Relaxed crystal structures

Co4SiP3 (Pm), relaxed in r2SCAN:
{"group": "Pm", "cell": {"a": 4.992, "b": 3.256, "c": 5.543, "beta": 90.21}, "sites": [["Co", "1a", 0.001, 0, 0.198], ["Co", "1b", 0.5061, 0.5, 0.7036], ["Co", "1b", 0.9967, 0.5, 0.8115], ["Co", "1a", 0.5048, 0, 0.2967], ["Si", "1a", 0.1876, 0, 0.5839], ["P", "1b", 0.3087, 0.5, 0.0843], ["P", "1b", 0.8203, 0.5, 0.4274], ["P", "1a", 0.6918, 0, 0.9199]]}

Fe4AsP3 (Pm), relaxed in r2SCAN:
{"group": "Pm", "cell": {"a": 5.259, "b": 3.122, "c": 5.831, "beta": 89.81}, "sites": [["Fe", "1a", 0.002, 0, 0.2], ["Fe", "1b", 0.5107, 0.5, 0.7067], ["Fe", "1b", 0.9978, 0.5, 0.8098], ["Fe", "1a", 0.5086, 0, 0.2884], ["As", "1a", 0.1979, 0, 0.5709], ["P", "1b", 0.3067, 0.5, 0.0695], ["P", "1b", 0.8027, 0.5, 0.4266], ["P", "1a", 0.6991, 0, 0.9318]]}

Co4AsP3 (P21/m), relaxed in r2SCAN:
{"group": "P2_1/m", "cell": {"a": 7.574, "b": 3.307, "c": 7.574, "beta": 96.04}, "sites": [["Co", "2e", 0.8435, 0.25, 0.1621], ["Co", "2e", 0.3508, 0.25, 0.6442], ["Co", "2e", 0.1466, 0.25, 0.3586], ["Co", "2e", 0.6384, 0.25, 0.8483], ["As", "2e", 0.1433, 0.25, 0.056], ["P", "2e", 0.6372, 0.25, 0.556], ["P", "2e", 0.5568, 0.25, 0.1404], ["P", "2e", 0.0578, 0.25, 0.6357]]}

V4P3S (P63/mmc), relaxed in r2SCAN:
{"group": "P6_3/mmc", "cell": {"a": 6.597, "c": 6.015}, "sites": [["V", "2a", 0, 0, 0], ["V", "6g", 0.5, 0, 0], ["S", "2d", "1/3", "2/3", 0.75], ["P", "6h", 0.166, 0.332, 0.25]]}

V4P3S (P63/mmc), no spin, relaxed in r2SCAN:
{"group": "P6_3/mmc", "cell": {"a": 6.296, "c": 6.169}, "sites": [["V", "2a", 0, 0, 0], ["V", "6g", 0.5, 0, 0], ["S", "2d", "1/3", "2/3", 0.75], ["P", "6h", 0.1668, 0.3336, 0.25]]}

W4GeP3 (Pm), relaxed in SCAN:
{"group": "Pm", "cell": {"a": 5.711, "b": 3.263, "c": 6.288, "beta": 89.97}, "sites": [["W", "1a", 0.013, 0, 0.188], ["W", "1b", 0.5046, 0.5, 0.696], ["W", "1b", 0.9866, 0.5, 0.8291], ["W", "1a", 0.5239, 0, 0.3178], ["Ge", "1a", 0.1815, 0, 0.5717], ["P", "1b", 0.3214, 0.5, 0.0748], ["P", "1b", 0.8288, 0.5, 0.4424], ["P", "1a", 0.6817, 0, 0.9416]]}

Co4GeP3 (P21/m), relaxed in r2SCAN:
{"group": "P2_1/m", "cell": {"a": 7.537, "b": 3.277, "c": 7.568, "beta": 95.89}, "sites": [["Co", "2e", 0.8417, 0.25, 0.1693], ["Co", "2e", 0.3515, 0.25, 0.6442], ["Co", "2e", 0.1498, 0.25, 0.3601], ["Co", "2e", 0.6379, 0.25, 0.8471], ["Ge", "2e", 0.1353, 0.25, 0.0526], ["P", "2e", 0.6373, 0.25, 0.5572], ["P", "2e", 0.5563, 0.25, 0.1372], ["P", "2e", 0.0573, 0.25, 0.6386]]}

Co4GeP3 (P21/m), relaxed in r2SCAN:
{"group": "P2_1/m", "cell": {"a": 7.567, "b": 3.281, "c": 15.093, "beta": 96.39}, "sites": [["Co", "2e", 0.8595, 0.25, 0.0689], ["Co", "2e", 0.3467, 0.25, 0.3285], ["Co", "2e", 0.8502, 0.25, 0.5731], ["Co", "2e", 0.3629, 0.25, 0.8149], ["Co", "2e", 0.1591, 0.25, 0.1785], ["Co", "2e", 0.6461, 0.25, 0.4265], ["Co", "2e", 0.1533, 0.25, 0.6686], ["Co", "2e", 0.6653, 0.25, 0.9197], ["P", "2e", 0.1402, 0.25, 0.0315], ["P", "2e", 0.6366, 0.25, 0.2818], ["P", "2e", 0.1368, 0.25, 0.5259], ["P", "2e", 0.6414, 0.25, 0.7753], ["Ge", "2e", 0.5536, 0.25, 0.0679], ["P", "2e", 0.0524, 0.25, 0.3173], ["P", "2e", 0.5581, 0.25, 0.5685], ["Ge", "2e", 0.0588, 0.25, 0.8179]]}

Co4GeP3 (Pm), relaxed in r2SCAN:
{"group": "Pm", "cell": {"a": 5.049, "b": 3.282, "c": 5.609, "beta": 90.1}, "sites": [["Co", "1a", 0.001, 0, 0.198], ["Co", "1b", 0.5163, 0.5, 0.7097], ["Co", "1b", 0.9966, 0.5, 0.8201], ["Co", "1a", 0.5098, 0, 0.2899], ["Ge", "1a", 0.1953, 0, 0.5876], ["P", "1b", 0.3083, 0.5, 0.0855], ["P", "1b", 0.8155, 0.5, 0.4251], ["P", "1a", 0.6984, 0, 0.9217]]}
